Relaxed structures: I4/mmm Na2HgO2(001) on Fd-3m Ge(111)

6 cells of Na2HgO2(001) on 5 of Ge(111), with [100] along [1-21]; the film is strained by +3.5% and −0.4% in the plane and −0.2% along its normal. The learned potential PET-MAD placed the film on the substrate, for up to three pairs of terminations. DFT then relaxed up to 6 Å on each side of the interface, with the rest of the substrate held and the rest of the film rigid, and the same atoms of each slab alone.

The interface (70 Ge, 5 H, 18 Hg, 36 Na and 36 O atoms), relaxed in r2SCAN+rVV10:
165
Lattice="0 6.9296 0 -10.002 -3.4648 0 0 0 56" pbc="T T F"
H -7.991 -2.309 6.628
H -9.992 1.156 6.628
H -5.991 1.156 6.628
H -1.99 1.156 6.628
H -3.99 4.621 6.628
Ge -7.993 -2.308 8.17
Ge -9.993 1.157 8.17
Ge -5.992 1.157 8.17
Ge -1.992 1.157 8.17
Ge -3.992 4.622 8.17
Ge -9.994 -1.153 8.949
Ge -5.993 -1.153 8.949
Ge -7.994 2.312 8.949
Ge -3.993 2.312 8.949
Ge -1.992 5.776 8.949
Ge -9.995 -1.154 11.394
Ge -5.994 -1.154 11.394
Ge -7.994 2.31 11.394
Ge -3.993 2.311 11.394
Ge -1.993 5.775 11.394
Ge -7.995 0 12.216
Ge -3.994 0 12.216
Ge -9.995 3.465 12.216
Ge -5.994 3.465 12.216
Ge -1.993 3.465 12.216
Ge -8.002 0 14.665
Ge -4.001 0 14.665
Ge 0 0 14.665
Ge -6.001 3.465 14.665
Ge -2 3.465 14.665
Ge -8.002 -2.31 15.482
Ge -6.001 1.155 15.482
Ge -2 1.155 15.482
Ge -4.001 4.62 15.482
Ge 0 4.62 15.482
Ge -8.002 -2.31 17.932
Ge -6.001 1.155 17.932
Ge -2 1.155 17.932
Ge -4.001 4.62 17.932
Ge 0 4.62 17.932
Ge -6.001 -1.155 18.749
Ge -8.002 2.31 18.749
Ge -4.001 2.31 18.749
Ge 0 2.31 18.749
Ge -2 5.775 18.749
Ge -6.001 -1.155 21.199
Ge -8.002 2.31 21.199
Ge -4.001 2.31 21.199
Ge 0 2.31 21.199
Ge -2 5.775 21.199
Ge -8.002 0 22.015
Ge -4.001 0 22.015
Ge 0 0 22.015
Ge -6.001 3.465 22.015
Ge -2 3.465 22.015
Ge -7.988 0.015 24.469
Ge -3.992 -0.02 24.47
Ge -0.017 -0.003 24.452
Ge -5.985 3.454 24.465
Ge -2.023 3.466 24.474
Ge -8.008 -2.322 25.22
Ge -9.997 1.155 25.281
Ge -5.985 1.154 25.325
Ge -2.006 1.156 25.286
Ge -4.02 4.615 25.354
Ge -8.043 -2.292 27.669
Ge -1.992 1.037 27.705
Ge -5.912 1.132 27.826
Ge -0.164 4.599 27.765
Ge -3.968 4.66 27.805
Ge -8.05 2.254 28.075
Ge -6.087 -1.212 28.649
Ge -0.064 2.254 28.617
Ge -3.855 2.336 28.659
Ge -2.054 5.788 28.824
O -9.991 -1.208 30.354
O -6.385 -1.199 30.362
O -3.628 2.301 30.38
Na -8.325 0.573 31.205
Na -8.327 3.972 31.216
Na -1.687 0.497 31.285
Na -5 0.553 31.289
Na -5.01 4.017 31.305
Na -1.709 4.082 31.273
O -9.981 2.271 31.755
O -6.608 2.273 31.764
O -3.457 -1.176 31.861
Hg -0.01 2.286 33.579
Hg -9.995 2.282 33.748
Hg -3.393 -1.171 33.839
Hg -6.678 2.283 33.757
Hg -7.331 -1.18 33.871
Hg -2.69 2.29 33.884
O -6.756 2.294 35.73
O -0.024 5.758 35.729
O -6.548 -1.17 35.77
O -3.502 2.295 35.767
O -0.023 2.294 35.757
O -3.295 5.76 35.804
Na -8.389 0.577 36.146
Na -5.027 0.564 36.087
Na -8.39 4.008 36.146
Na -5.028 4.024 36.087
Na -1.655 0.541 36.154
Na -1.657 4.046 36.154
Na -6.692 -1.171 38.068
Na -6.692 2.294 38.068
Na -3.358 2.294 38.068
Na -0.024 2.294 38.068
Na -3.358 5.759 38.068
Na -0.024 5.759 38.068
O -8.359 0.562 38.434
O -5.025 0.562 38.434
O -1.691 0.562 38.434
O -8.359 4.026 38.434
O -5.025 4.026 38.434
O -1.691 4.026 38.434
Hg -8.359 0.561 40.428
Hg -5.025 0.561 40.428
Hg -1.691 0.561 40.428
Hg -8.359 4.026 40.428
Hg -5.025 4.026 40.428
Hg -1.691 4.026 40.428
O -8.359 0.562 42.423
O -5.025 0.562 42.423
O -1.691 0.562 42.423
O -8.359 4.027 42.423
O -5.025 4.026 42.423
O -1.691 4.027 42.423
Na -6.692 -1.171 42.789
Na -6.692 2.294 42.789
Na -3.358 2.294 42.789
Na -0.024 2.294 42.789
Na -3.358 5.759 42.789
Na -0.024 5.759 42.789
Na -8.359 0.562 44.713
Na -5.025 0.562 44.713
Na -1.691 0.562 44.713
Na -8.359 4.026 44.713
Na -5.025 4.026 44.713
Na -1.691 4.026 44.713
O -6.694 -1.171 45.066
O -6.694 2.294 45.066
O -3.359 2.294 45.066
O -0.025 2.294 45.066
O -3.359 5.759 45.066
O -0.025 5.759 45.066
Hg -6.687 -1.171 47.048
Hg -6.687 2.294 47.048
Hg -3.353 2.294 47.048
Hg -0.019 2.294 47.048
Hg -3.353 5.759 47.048
Hg -0.019 5.759 47.048
O -6.678 -1.171 49.038
O -6.678 2.294 49.038
O -3.344 2.294 49.038
O -0.01 2.294 49.038
O -3.344 5.759 49.038
O -0.01 5.759 49.038
Na -8.349 0.562 49.343
Na -5.014 0.562 49.343
Na -1.681 0.562 49.343
Na -8.349 4.027 49.343
Na -5.014 4.027 49.343
Na -1.681 4.027 49.343

The strained slab of I4/mmm Na2HgO2(001) alone (18 Hg, 36 Na and 36 O atoms), relaxed in r2SCAN+rVV10:
90
Lattice="0 6.9296 0 -10.002 -3.4648 0 0 0 32" pbc="T T F"
Na -8.361 -2.889 7.077
Na -8.361 0.576 7.077
Na -5.027 0.576 7.077
Na -1.693 0.576 7.078
Na -5.027 4.041 7.077
Na -1.693 4.041 7.078
O -6.692 -1.156 7.389
O -3.358 -1.156 7.389
O -6.692 2.308 7.389
O -3.358 2.309 7.389
O -0.024 2.309 7.389
O -0.024 5.774 7.389
Hg -6.701 -1.158 9.37
Hg -3.367 -1.157 9.37
Hg -6.701 2.307 9.37
Hg -3.367 2.308 9.37
Hg -0.033 2.308 9.37
Hg -0.033 5.772 9.37
O -6.71 -1.159 11.346
O -3.376 -1.159 11.347
O -6.71 2.305 11.346
O -3.376 2.306 11.346
O -0.042 2.306 11.346
O -0.042 5.771 11.346
Na -8.377 -2.892 11.715
Na -8.376 0.572 11.714
Na -5.043 0.573 11.715
Na -1.709 0.573 11.715
Na -5.042 4.038 11.715
Na -1.708 4.038 11.715
Na -6.711 -1.159 13.64
Na -3.377 -1.159 13.64
Na -6.711 2.306 13.64
Na -3.377 2.306 13.64
Na -0.043 2.306 13.64
Na -0.043 5.771 13.64
O -8.378 -2.891 14.007
O -8.378 0.573 14.007
O -5.044 0.573 14.007
O -1.71 0.573 14.007
O -5.044 4.038 14.007
O -1.71 4.038 14.007
Hg -8.378 -2.892 16.001
Hg -8.378 0.573 16.001
Hg -5.044 0.573 16.001
Hg -1.71 0.573 16.001
Hg -5.044 4.038 16.001
Hg -1.71 4.038 16.001
O -8.378 -2.891 17.996
O -8.378 0.573 17.996
O -5.044 0.573 17.996
O -1.71 0.573 17.996
O -5.044 4.038 17.996
O -1.71 4.038 17.996
Na -6.711 -1.159 18.362
Na -3.377 -1.159 18.362
Na -6.711 2.306 18.362
Na -3.377 2.306 18.362
Na -0.043 2.306 18.362
Na -0.043 5.771 18.362
Na -8.378 -2.891 20.285
Na -8.378 0.573 20.285
Na -5.044 0.573 20.285
Na -1.71 0.573 20.285
Na -5.044 4.038 20.285
Na -1.71 4.038 20.285
O -6.713 -1.159 20.639
O -3.378 -1.159 20.639
O -6.713 2.306 20.639
O -3.378 2.306 20.639
O -0.044 2.306 20.639
O -0.044 5.771 20.639
Hg -6.706 -1.159 22.62
Hg -3.372 -1.159 22.62
Hg -6.706 2.306 22.62
Hg -3.372 2.306 22.62
Hg -0.038 2.306 22.62
Hg -0.038 5.771 22.62
O -6.697 -1.159 24.611
O -3.363 -1.159 24.611
O -6.697 2.306 24.611
O -3.363 2.306 24.611
O -0.029 2.306 24.611
O -0.029 5.771 24.611
Na -8.368 -2.891 24.916
Na -8.368 0.574 24.916
Na -5.034 0.574 24.916
Na -1.7 0.574 24.916
Na -5.034 4.038 24.916
Na -1.7 4.038 24.916
